Relaxed structures: Au(111) on NbN(110) (rock salt structure)

The metal film is strained to fit the substrate, and the learned potential PET-MAD placed it. DFT then relaxed the substrate's upper half and the film's two nearest planes, with the rest of the film rigid.

The substrate's slab alone (42 N and 42 Nb atoms), relaxed in r2SCAN+rVV10:
84
Lattice="-6.2269 4.4031 0 -9.3404 -8.8062 0 0 0 28.301" pbc="T T F"
N -9.341 -6.612 5.5
N -12.454 -2.209 5.5
N -9.341 -2.209 5.5
N -6.227 -2.209 5.5
N -3.114 -2.209 5.5
N -6.227 2.194 5.5
N -3.114 2.194 5.5
Nb -9.341 -8.784 5.72
Nb -12.454 -4.381 5.72
Nb -9.341 -4.381 5.72
Nb -6.227 -4.381 5.72
Nb -9.341 0.022 5.72
Nb -6.227 0.022 5.72
Nb -3.114 0.022 5.72
Nb -10.897 -6.817 6.86
Nb -7.784 -6.816 6.86
Nb -10.897 -2.413 6.86
Nb -7.784 -2.413 6.86
Nb -4.67 -2.413 6.86
Nb -7.784 1.99 6.86
Nb -4.67 1.99 6.86
N -14.011 -4.669 7.06
N -10.897 -4.669 7.06
N -7.784 -4.669 7.06
N -10.897 -0.266 7.06
N -7.784 -0.266 7.06
N -4.67 -0.266 7.06
N -1.557 -0.266 7.06
N -9.34 -6.605 8.599
Nb -12.454 -4.403 8.599
Nb -9.34 -4.403 8.599
Nb -6.227 -4.403 8.599
N -12.454 -2.202 8.599
N -9.34 -2.202 8.599
N -6.227 -2.202 8.599
N -3.113 -2.202 8.599
Nb -9.34 0 8.599
Nb -6.227 0 8.599
Nb -3.113 0 8.599
Nb 0 0 8.599
N -6.227 2.202 8.599
N -3.113 2.202 8.599
Nb -10.885 -6.892 10.029
Nb -7.788 -2.481 10.032
Nb -4.662 -2.459 10.044
Nb -7.792 -6.863 10.052
N -10.887 -4.652 10.114
Nb -10.909 -2.415 10.071
N -7.783 -0.258 10.128
Nb -7.798 1.948 10.052
Nb -4.673 1.957 10.05
N -14.004 -4.656 10.174
N -7.777 -4.654 10.187
N -1.556 -0.262 10.184
N -10.897 -0.229 10.184
N -4.671 -0.241 10.162
N -9.345 -6.778 11.644
N -6.242 -2.481 11.645
N -9.313 -2.375 11.656
N -3.143 -2.365 11.655
N -12.445 -2.287 11.651
N -6.222 2.03 11.667
N -3.095 2.037 11.653
Nb -9.413 -4.575 11.844
Nb -12.376 -4.543 11.811
Nb -6.264 -0.229 11.813
Nb -9.265 -0.175 11.856
Nb -3.148 -0.155 11.889
Nb -6.19 4.227 11.901
Nb -6.231 -4.581 12.025
Nb -7.812 1.816 13.036
Nb -4.652 2.007 13.046
Nb -7.788 -7.067 13.055
Nb -10.869 -6.566 13.067
N -7.823 -4.597 13.122
Nb -10.869 -2.628 13.062
Nb -7.784 -2.133 13.092
Nb -4.689 -2.08 13.076
N -10.855 -0.184 13.11
N -1.558 -0.194 13.073
N -13.964 -4.707 13.339
N -4.702 -0.055 13.382
N -10.88 -4.61 13.493
N -7.786 -0.145 13.478

The substrate's slab alone (42 N and 42 Nb atoms), relaxed in r2SCAN+rVV10:
84
Lattice="-6.2269 4.4031 0 -9.3404 -8.8062 0 0 0 28.301" pbc="T T F"
N -9.341 -6.612 5.5
N -12.454 -2.209 5.5
N -9.341 -2.209 5.5
N -6.227 -2.209 5.5
N -3.114 -2.209 5.5
N -6.227 2.194 5.5
N -3.114 2.194 5.5
Nb -9.341 -8.784 5.72
Nb -12.454 -4.381 5.72
Nb -9.341 -4.381 5.72
Nb -6.227 -4.381 5.72
Nb -9.341 0.022 5.72
Nb -6.227 0.022 5.72
Nb -3.114 0.022 5.72
Nb -10.897 -6.817 6.86
Nb -7.784 -6.816 6.86
Nb -10.897 -2.413 6.86
Nb -7.784 -2.413 6.86
Nb -4.67 -2.413 6.86
Nb -7.784 1.99 6.86
Nb -4.67 1.99 6.86
N -14.011 -4.669 7.06
N -10.897 -4.669 7.06
N -7.784 -4.669 7.06
N -10.897 -0.266 7.06
N -7.784 -0.266 7.06
N -4.67 -0.266 7.06
N -1.557 -0.266 7.06
N -9.34 -6.605 8.599
Nb -12.454 -4.403 8.599
Nb -9.34 -4.403 8.599
Nb -6.227 -4.403 8.599
N -12.454 -2.202 8.599
N -9.34 -2.202 8.599
N -6.227 -2.202 8.599
N -3.113 -2.202 8.599
Nb -9.34 0 8.599
Nb -6.227 0 8.599
Nb -3.113 0 8.599
Nb 0 0 8.599
N -6.227 2.202 8.599
N -3.113 2.202 8.599
Nb -10.896 -6.856 10.043
Nb -7.782 -6.855 10.043
Nb -10.897 -2.453 10.043
Nb -7.782 -2.452 10.043
Nb -4.67 -2.453 10.043
Nb -7.782 1.951 10.043
Nb -4.669 1.951 10.043
N -14.011 -4.645 10.177
N -10.898 -4.645 10.177
N -7.785 -4.645 10.177
N -10.898 -0.242 10.177
N -7.785 -0.242 10.177
N -4.671 -0.242 10.177
N -1.558 -0.242 10.177
N -9.342 -6.879 11.646
N -12.455 -2.476 11.647
N -9.342 -2.476 11.646
N -6.228 -2.477 11.647
N -3.115 -2.476 11.646
N -6.228 1.927 11.647
N -3.115 1.927 11.646
Nb -12.459 -4.655 11.911
Nb -9.345 -4.655 11.911
Nb -6.232 -4.655 11.911
Nb -9.345 -0.251 11.911
Nb -6.232 -0.252 11.91
Nb -3.118 -0.252 11.911
Nb -6.232 4.151 11.91
Nb -10.9 -6.707 13.028
Nb -7.787 -6.707 13.028
Nb -10.9 -2.303 13.028
Nb -7.787 -2.303 13.028
Nb -4.673 -2.304 13.028
Nb -7.787 2.1 13.028
Nb -4.673 2.1 13.028
N -14.013 -4.494 13.279
N -10.899 -4.494 13.279
N -7.786 -4.494 13.279
N -10.899 -0.091 13.279
N -7.786 -0.091 13.279
N -4.673 -0.091 13.279
N -1.559 -0.091 13.279

The strained film alone (52 Au atoms), relaxed in r2SCAN+rVV10:
52
Lattice="-6.2269 4.4031 0 -9.3404 -8.8062 0 0 0 28.301" pbc="T T F"
Au -9.931 -6.093 15.591
Au -7.057 -5.754 15.591
Au -14.481 -4.061 15.591
Au -11.607 -3.722 15.591
Au -8.733 -3.383 15.591
Au -5.86 -3.045 15.591
Au -2.986 -2.706 15.591
Au -10.41 -1.012 15.591
Au -7.536 -0.674 15.591
Au -4.662 -0.335 15.591
Au -1.788 0.004 15.591
Au -6.339 2.036 15.591
Au -3.465 2.375 15.591
Au -11.273 -7.132 17.964
Au -8.399 -6.794 17.964
Au -12.95 -4.761 17.964
Au -10.076 -4.423 17.964
Au -7.202 -4.084 17.964
Au -4.328 -3.745 17.964
Au -11.752 -2.052 17.964
Au -8.878 -1.713 17.964
Au -6.004 -1.374 17.964
Au -3.13 -1.036 17.964
Au -7.681 0.996 17.964
Au -4.807 1.335 17.964
Au -6.483 3.706 17.964
Au -9.742 -7.827 20.279
Au -11.418 -5.456 20.279
Au -8.544 -5.117 20.279
Au -5.67 -4.779 20.279
Au -13.095 -3.085 20.279
Au -10.221 -2.746 20.279
Au -7.347 -2.408 20.279
Au -4.473 -2.069 20.279
Au -9.023 -0.037 20.279
Au -6.149 0.302 20.279
Au -3.275 0.641 20.279
Au -7.826 2.673 20.279
Au -4.952 3.011 20.279
Au -9.902 -6.133 22.646
Au -7.028 -5.795 22.646
Au -14.452 -4.101 22.646
Au -11.578 -3.762 22.646
Au -8.704 -3.424 22.646
Au -5.83 -3.085 22.646
Au -2.956 -2.746 22.646
Au -10.381 -1.053 22.646
Au -7.507 -0.714 22.646
Au -4.633 -0.376 22.646
Au -1.759 -0.037 22.646
Au -6.309 1.995 22.646
Au -3.435 2.334 22.646
